Relaxed structures: Im-3m Mo(110) on P42/mnm ZnSb2O6(100)

6 cells of Mo(110) on 1 of ZnSb2O6(100), with [1-10] along [010]; the film is strained by +4.8% and −1.6% in the plane and −1.2% along its normal. The learned potential PET-MAD placed the film on the substrate, for up to three pairs of terminations. DFT then relaxed up to 6 Å on each side of the interface, with the rest of the substrate held and the rest of the film rigid, and the same atoms of each slab alone.

The interface (Mo36O48Sb16Zn8), relaxed in r2SCAN+rVV10:
108
Lattice="4.6675 0 0 0 9.299 0 0 0 44.8" pbc="T T F"
O 2.943 2.947 6.934
O 2.948 6.352 6.935
O 3.112 0 7.097
Zn 2.572 4.65 7.773
Sb 2.387 1.566 8.084
Sb 2.388 7.731 8.083
O 1.287 0 8.799
O 1.242 3.003 8.877
O 1.242 6.295 8.875
O 3.666 1.577 9.548
O 3.711 4.65 9.502
O 3.665 7.724 9.548
Zn 0.031 0.002 10.436
Sb 4.65 3.098 10.382
Sb 4.65 6.203 10.382
O 0.945 1.612 11.305
O 0.886 4.651 11.254
O 0.945 7.689 11.304
O 3.271 3.051 11.816
O 3.272 6.248 11.817
O 3.228 0.001 11.86
Sb 2.334 1.559 12.734
Zn 2.334 4.65 12.734
Sb 2.334 7.74 12.734
O 1.449 0 13.619
O 1.404 3.04 13.664
O 1.404 6.259 13.664
O 3.737 1.609 14.138
O 3.737 7.689 14.138
O 3.783 4.65 14.183
Zn 0 0 15.068
Sb 0 3.091 15.068
Sb 0 6.208 15.068
O 0.93 1.609 15.998
O 0.885 4.65 15.953
O 0.93 7.689 15.998
O 3.218 0 16.517
O 3.264 3.04 16.472
O 3.264 6.259 16.472
Sb 2.334 1.559 17.402
Zn 2.334 4.65 17.402
Sb 2.334 7.74 17.402
O 1.449 0 18.286
O 1.404 3.04 18.332
O 1.404 6.259 18.332
O 3.737 1.609 18.805
O 3.737 7.689 18.805
O 3.783 4.65 18.851
Zn 0 0 19.735
Sb 0 3.091 19.735
Sb 0 6.208 19.735
O 0.91 1.609 20.7
O 0.877 4.65 20.651
O 0.91 7.69 20.7
O 3.212 0 21.182
O 3.275 3.034 21.171
O 3.275 6.265 21.171
Zn 2.37 4.649 22.033
Sb 2.323 1.539 22.071
Sb 2.323 7.76 22.071
O 1.47 0 23.046
O 1.498 3.034 23.084
O 1.498 6.264 23.084
O 3.78 1.563 23.475
O 3.914 4.649 23.513
O 3.78 7.736 23.475
Sb 0.021 3.036 24.401
Sb 0.021 6.263 24.401
Zn 4.4 0 24.58
O 2.064 1.549 25.853
O 2.129 4.645 25.854
O 2.064 7.741 25.852
Mo 1.169 9.296 26.94
Mo 1.145 3.097 26.957
Mo 1.145 6.195 26.958
Mo 3.601 1.504 27.105
Mo 3.601 7.786 27.105
Mo 3.596 4.645 27.18
Mo 1.279 1.541 29.223
Mo 3.583 3.092 29.184
Mo 1.286 4.645 29.242
Mo 3.583 6.199 29.183
Mo 1.279 7.749 29.223
Mo 3.604 9.295 29.178
Mo 3.626 1.546 31.412
Mo 1.278 3.091 31.389
Mo 3.618 4.645 31.403
Mo 1.278 6.199 31.389
Mo 3.626 7.745 31.412
Mo 1.283 9.295 31.391
Mo 1.296 1.546 33.58
Mo 3.63 3.095 33.58
Mo 1.296 4.645 33.58
Mo 3.63 6.195 33.58
Mo 1.296 7.745 33.58
Mo 3.63 9.295 33.58
Mo 3.63 1.543 35.801
Mo 1.297 3.093 35.801
Mo 3.63 4.643 35.801
Mo 1.297 6.193 35.801
Mo 3.63 7.743 35.801
Mo 1.297 9.292 35.801
Mo 1.295 1.545 37.869
Mo 3.629 3.094 37.869
Mo 1.295 4.644 37.869
Mo 3.629 6.194 37.869
Mo 1.295 7.744 37.869
Mo 3.629 9.294 37.869

The strained slab of Im-3m Mo(110) alone (Mo36), relaxed in r2SCAN+rVV10:
36
Lattice="4.6675 0 0 0 9.299 0 0 0 24" pbc="T T F"
Mo 3.597 1.547 6.617
Mo 1.263 3.096 6.617
Mo 3.597 4.646 6.617
Mo 1.263 6.196 6.617
Mo 3.597 7.746 6.617
Mo 1.263 9.296 6.617
Mo 1.263 1.547 8.682
Mo 3.597 3.097 8.682
Mo 1.263 4.646 8.682
Mo 3.597 6.196 8.682
Mo 1.263 7.746 8.682
Mo 3.597 9.296 8.682
Mo 3.597 1.547 10.883
Mo 1.263 3.097 10.883
Mo 3.597 4.646 10.883
Mo 1.263 6.196 10.883
Mo 3.597 7.746 10.883
Mo 1.263 9.296 10.883
Mo 1.263 1.547 13.082
Mo 3.597 3.097 13.082
Mo 1.263 4.647 13.082
Mo 3.597 6.197 13.082
Mo 1.263 7.746 13.082
Mo 3.597 9.296 13.082
Mo 3.598 1.545 15.304
Mo 1.264 3.094 15.304
Mo 3.598 4.644 15.304
Mo 1.264 6.194 15.304
Mo 3.598 7.744 15.304
Mo 1.264 9.294 15.304
Mo 1.262 1.546 17.372
Mo 3.596 3.096 17.372
Mo 1.262 4.646 17.372
Mo 3.596 6.195 17.372
Mo 1.262 7.745 17.372
Mo 3.596 9.295 17.372
